Relaxed surfaces of Al5S3As3 (Pmc21)

Miller indices refer to the conventional cell with roughly a = 11.4 Å, b = 6.7 Å, c = 6.4 Å. A slab's termination, or an adsorbate's site, needn't be the most stable one. Unless it was free, the lattice is the bulk crystal's, which may come from another functional.

A (010) slab (20 Al, 12 As and 12 S atoms), relaxed in r2SCAN+rVV10:
44
Lattice="6.3753 0 0 0 11.5528 0 0 0 25.2333" pbc="T T F"
As 0.728 3.729 6.665
As 0.728 7.824 6.665
S 0.64 0 7.149
Al 2.906 3.762 7.514
Al 2.906 7.79 7.514
Al 0.209 5.776 7.91
Al 0.017 1.881 8.104
As 4.103 5.776 8.066
Al 0.017 9.672 8.104
S 4.001 1.909 8.178
S 4.001 9.643 8.178
Al 3.147 1.755 10.328
S 0.831 1.883 10.291
As 0.861 5.776 10.299
S 0.831 9.67 10.291
Al 3.147 9.797 10.328
Al 3.295 5.776 10.427
S 3.928 0 11.363
Al 0.117 3.746 11.412
Al 0.117 7.806 11.412
As 4.049 3.713 11.499
As 4.049 7.84 11.499
As 0.862 3.713 13.735
As 0.862 7.84 13.735
Al 3.305 3.746 13.822
Al 3.305 7.806 13.822
S 0.741 0 13.87
Al 0.107 5.776 14.806
Al 6.335 1.755 14.905
S 4.019 1.883 14.942
As 4.048 5.776 14.934
S 4.019 9.67 14.942
Al 6.335 9.797 14.905
S 0.813 1.909 17.056
Al 3.205 1.881 17.13
S 0.813 9.643 17.056
Al 3.205 9.672 17.13
As 0.915 5.776 17.167
Al 3.397 5.776 17.323
Al 6.094 3.762 17.719
Al 6.094 7.79 17.719
S 3.827 0 18.084
As 3.915 3.729 18.568
As 3.915 7.824 18.568

A (110) slab (20 Al, 12 As and 12 S atoms), relaxed in r2SCAN+rVV10 with the first 14 atoms held:
44
Lattice="6.3753 0 0 0 13.3978 0 0 0 23.8902" pbc="T T F"
Al 3.116 10.689 10.829
S 3.896 12.733 10.813
Al 0.067 6.097 10.921
S 0.796 10.606 10.9
As 0.809 3.77 11.039
As 4.011 6.128 10.973
Al 3.246 3.819 11.08
Al 0.058 9.578 12.811
As 0.823 7.27 12.917
As 3.997 9.628 12.851
S 3.984 2.792 12.991
Al 3.255 7.301 12.97
S 0.708 0.665 13.077
Al 6.304 2.709 13.061
As 0.763 3.663 6.794
As 3.925 6.288 6.787
S 3.959 12.997 7.053
S 0.634 10.738 7.336
Al 6.159 5.749 7.396
Al 2.974 4.203 7.512
Al 5.903 12.525 7.857
Al 0.072 2.713 8.938
As 0.838 7.303 8.926
Al 3.299 7.271 8.93
Al 3.13 0.333 8.979
Al 6.29 9.552 9.04
S 0.802 0.539 9.056
As 3.99 2.651 9.087
S 3.976 9.473 9.057
S 0.788 3.925 14.833
As 0.802 10.746 14.803
S 3.989 12.859 14.834
Al 3.103 3.846 14.85
Al 6.318 13.065 14.911
Al 0.111 6.127 14.96
As 4.025 6.095 14.964
Al 3.26 10.685 14.953
Al 2.716 0.873 16.034
Al 6.162 9.194 16.378
Al 2.971 7.649 16.494
S 3.821 2.66 16.554
S 0.771 0.401 16.838
As 0.737 7.11 17.103
As 3.95 9.735 17.096

A (210) slab (30 Al, 18 As and 18 S atoms), relaxed in r2SCAN+rVV10 with the first 26 atoms held:
66
Lattice="6.3753 0 0 0 17.8214 0 0 0 26.9729" pbc="T T F"
Al 3.116 14.897 11.122
S 0.796 14.841 11.216
S 3.984 2.98 11.358
Al 6.304 2.925 11.452
S 0.708 1 12.138
Al 0.058 6.681 12.074
As 3.997 6.712 12.13
Al 0.067 10.589 12.716
Al 3.116 4.537 12.824
S 0.796 4.621 12.755
As 4.011 10.635 12.755
Al 0.058 14.498 13.359
As 3.997 14.558 13.38
As 0.809 8.43 13.592
Al 3.246 8.49 13.614
Al 6.304 0.629 14.148
S 3.984 0.546 14.218
As 0.823 12.352 14.217
Al 3.255 12.399 14.257
S 3.896 4.166 14.834
As 0.809 16.276 14.843
Al 3.246 16.307 14.899
Al 3.116 2.241 15.521
S 0.796 2.186 15.615
S 3.984 8.146 15.757
Al 6.304 8.091 15.85
S 3.85 15.965 6.536
As 3.783 1.749 7.452
S 0.358 13.926 7.825
Al 5.434 15.698 8.004
Al 3.012 17.333 8.032
As 3.813 5.54 8.08
S 0.697 17.39 8.143
Al 5.979 1.484 8.184
As 3.842 9.394 8.707
Al 6.015 5.359 8.806
Al 3.31 3.397 9.145
As 0.816 3.304 9.196
Al 6.044 9.246 9.455
As 0.856 7.186 9.801
Al 3.345 7.228 9.766
Al 6.244 13.234 9.807
S 3.932 13.1 9.932
S 4.117 16.548 9.955
Al 3.279 10.97 10.453
As 0.827 11.089 10.454
As 4.015 11.898 16.519
Al 0.091 12.017 16.52
S 0.93 6.44 17.018
S 0.745 9.888 17.041
Al 3.057 9.754 17.166
Al 0.158 15.76 17.207
As 4.044 15.801 17.172
Al 2.857 13.742 17.518
Al 0.123 1.769 17.827
As 4.004 1.862 17.777
Al 2.828 17.628 18.167
As 0.654 13.594 18.266
Al 2.791 3.682 18.789
S 3.884 5.598 18.83
Al 6.2 5.654 18.941
As 0.626 17.448 18.892
Al 2.247 7.289 18.968
S 3.546 9.061 19.148
As 0.595 3.417 19.521
S 0.662 7.023 20.437
